Relaxed surfaces of C3Ta4Al2 (P-3m1)

Miller indices refer to the conventional cell with roughly a = 3.1 Å, c = 14.3 Å. A slab's termination, or an adsorbate's site, needn't be the most stable one. Unless it was free, the lattice is the bulk crystal's, which may come from another functional.

A (0001) slab (2 Al, 3 C and 4 Ta atoms), relaxed in RPBE:
9
Lattice="3.1321 0 0 -1.5661 2.7125 0 0 0 27.2089" pbc="T T F"
Al 1.566 0.904 7.464
Ta 0 0 9.756
C 0 1.808 10.962
Ta 1.566 0.904 12.256
C 0 0 13.604
Ta 0 1.808 14.953
C 1.566 0.904 16.247
Ta 0 0 17.453
Al 0 1.808 19.744

A (0001) slab with H added as an adsorbate (8 Al, 12 C, 1 H and 16 Ta atoms), relaxed in RPBE with the first 20 atoms held:
37
Lattice="6.2643 0 0 -3.1321 5.425 0 0 0 27.2089" pbc="T T F"
Al 1.566 0.904 6.214
Al 4.698 0.904 6.214
Al 0 3.617 6.214
Al 3.132 3.617 6.214
Ta 0 0 8.506
Ta 3.132 0 8.506
Ta -1.566 2.713 8.506
Ta 1.566 2.713 8.506
C 0 1.808 9.712
C 3.132 1.808 9.712
C -1.566 4.521 9.712
C 1.566 4.521 9.712
Ta 1.566 0.904 11.006
Ta 4.698 0.904 11.006
Ta 0 3.617 11.006
Ta 3.132 3.617 11.006
C 0 0 12.354
C 3.132 0 12.354
C -1.566 2.713 12.354
C 1.566 2.713 12.354
Ta 0.006 1.812 13.703
Ta 3.126 1.812 13.703
Ta -1.566 4.521 13.698
Ta 1.566 4.514 13.703
C 1.566 0.925 15
C 4.698 0.904 14.976
C 0.018 3.606 15
C 3.114 3.606 15
Ta -1.566 2.718 16.187
Ta -3.128 5.422 16.187
Ta -0.004 5.422 16.187
Ta 1.566 2.713 16.262
Al -1.566 4.521 18.412
Al -0.183 1.703 18.453
Al 3.315 1.703 18.453
Al 1.566 4.732 18.453
H -1.566 4.521 20.017

A (0001) slab with H added as an adsorbate (8 Al, 12 C, 1 H and 16 Ta atoms), relaxed in RPBE with the first 20 atoms held:
37
Lattice="6.2643 0 0 -3.1321 5.425 0 0 0 27.2089" pbc="T T F"
Al 1.566 0.904 6.214
Al 4.698 0.904 6.214
Al 0 3.617 6.214
Al 3.132 3.617 6.214
Ta 0 0 8.506
Ta 3.132 0 8.506
Ta -1.566 2.713 8.506
Ta 1.566 2.713 8.506
C 0 1.808 9.712
C 3.132 1.808 9.712
C -1.566 4.521 9.712
C 1.566 4.521 9.712
Ta 1.566 0.904 11.006
Ta 4.698 0.904 11.006
Ta 0 3.617 11.006
Ta 3.132 3.617 11.006
C 0 0 12.354
C 3.132 0 12.354
C -1.566 2.713 12.354
C 1.566 2.713 12.354
Ta 0.002 1.813 13.701
Ta 3.133 1.809 13.701
Ta -1.561 4.52 13.701
Ta 1.564 4.52 13.706
C 1.567 0.905 14.999
C 4.686 0.912 14.996
C 0.016 3.626 15.006
C 3.133 3.603 14.996
Ta 3.124 0.004 16.225
Ta -1.547 2.724 16.193
Ta 1.565 2.704 16.225
Ta 3.119 5.417 16.18
Al 0.055 1.621 18.498
Al 3.349 1.934 18.499
Al 1.598 4.539 18.475
Al -1.701 4.662 18.498
H 1.139 0.657 19.632

A (0001) slab with N added as an adsorbate (8 Al, 12 C, 1 N and 16 Ta atoms), relaxed in RPBE with the first 20 atoms held:
37
Lattice="6.2643 0 0 -3.1321 5.425 0 0 0 27.2089" pbc="T T F"
Al 1.566 0.904 6.214
Al 4.698 0.904 6.214
Al 0 3.617 6.214
Al 3.132 3.617 6.214
Ta 0 0 8.506
Ta 3.132 0 8.506
Ta -1.566 2.713 8.506
Ta 1.566 2.713 8.506
C 0 1.808 9.712
C 3.132 1.808 9.712
C -1.566 4.521 9.712
C 1.566 4.521 9.712
Ta 1.566 0.904 11.006
Ta 4.698 0.904 11.006
Ta 0 3.617 11.006
Ta 3.132 3.617 11.006
C 0 0 12.354
C 3.132 0 12.354
C -1.566 2.713 12.354
C 1.566 2.713 12.354
Ta 0 1.808 13.702
Ta 3.132 1.808 13.709
Ta -1.566 4.521 13.702
Ta 1.566 4.521 13.702
C 1.55 0.895 15.002
C 4.714 0.895 15.002
C 0 3.617 14.988
C 3.132 3.635 15.002
Ta -1.562 2.715 16.189
Ta 1.563 2.714 16.189
Ta 0 5.422 16.189
Ta 6.264 0 16.276
Al 3.135 1.81 18.379
Al 0.003 1.909 18.518
Al -1.478 4.473 18.518
Al 1.473 4.467 18.517
N 3.128 5.423 18.724
